Relaxed crystal structures

CaWMoO7 (P1), relaxed in r2SCAN:
{"group": "P1", "cell": {"a": 5.242, "b": 5.243, "c": 9.652, "alpha": 89.13, "beta": 91.13, "gamma": 93.69}, "sites": [["W", "1a", 0, 0, 0], ["W", "1a", 0.5071, -0.0059, 0.2453], ["Ca", "1a", 0.4979, 0.5011, 0.9697], ["Ca", "1a", 0.0094, 0.4935, 0.2644], ["Mo", "1a", 0.7203, 0.2791, 0.5942], ["Mo", "1a", 0.2317, 0.768, 0.5985], ["O", "1a", 0.2054, 0.1796, 0.8914], ["O", "1a", 0.7883, 0.8241, 0.8916], ["O", "1a", 0.2065, 0.771, 0.0891], ["O", "1a", 0.7977, 0.2237, 0.0878], ["O", "1a", 0.695, 0.7479, 0.1731], ["O", "1a", 0.3134, 0.2424, 0.1715], ["O", "1a", 0.7233, 0.159, 0.3628], ["O", "1a", 0.2979, 0.8291, 0.3659], ["O", "1a", 0.5501, 0.9515, 0.5967], ["O", "1a", 0.9768, 0.5214, 0.5185], ["O", "1a", 0.0394, 0.028, 0.5995], ["O", "1a", 0.4609, 0.4517, 0.5404], ["O", "1a", 0.7339, 0.3433, 0.7659], ["O", "1a", 0.2472, 0.6648, 0.7661]]}

CaWMoO7 (P1), relaxed in r2SCAN:
{"group": "P1", "cell": {"a": 5.281, "b": 5.176, "c": 9.689, "alpha": 89.48, "beta": 90.79, "gamma": 91.6}, "sites": [["Mo", "1a", 0, 0, 0], ["Mo", "1a", 0.505, 0.9957, 0.2617], ["Ca", "1a", 0.4986, 0.5006, 0.9754], ["Ca", "1a", 0.0064, 0.4956, 0.2695], ["W", "1a", 0.7339, 0.2707, 0.6026], ["W", "1a", 0.2392, 0.7542, 0.6056], ["O", "1a", 0.2146, 0.1695, 0.8979], ["O", "1a", 0.7814, 0.8323, 0.898], ["O", "1a", 0.1863, 0.7651, 0.0968], ["O", "1a", 0.8175, 0.2322, 0.0956], ["O", "1a", 0.6745, 0.7447, 0.1817], ["O", "1a", 0.3321, 0.249, 0.1809], ["O", "1a", 0.7272, 0.1512, 0.375], ["O", "1a", 0.2885, 0.8394, 0.377], ["O", "1a", 0.5349, 0.9623, 0.6098], ["O", "1a", 0.9796, 0.518, 0.5274], ["O", "1a", 0.0255, 0.0228, 0.6066], ["O", "1a", 0.4693, 0.4651, 0.5462], ["O", "1a", 0.7377, 0.3472, 0.7742], ["O", "1a", 0.247, 0.6576, 0.7754]]}

CaWMoO7 (Pma2), relaxed in r2SCAN:
{"group": "Pma2", "cell": {"a": 7.272, "b": 7.237, "c": 6.047}, "sites": [["W", "2a", 0, 0, 0], ["Ca", "2b", 0, 0.5, 0.7926], ["Mo", "2c", 0.25, 0.3434, 0.2925], ["O", "2c", 0.25, 0.9518, 0.0707], ["O", "4d", 0.0286, 0.1851, 0.8185], ["O", "4d", 0.0521, 0.2048, 0.2756], ["O", "2c", 0.25, 0.4761, 0.5417], ["O", "2c", 0.25, 0.4882, 0.0539]]}
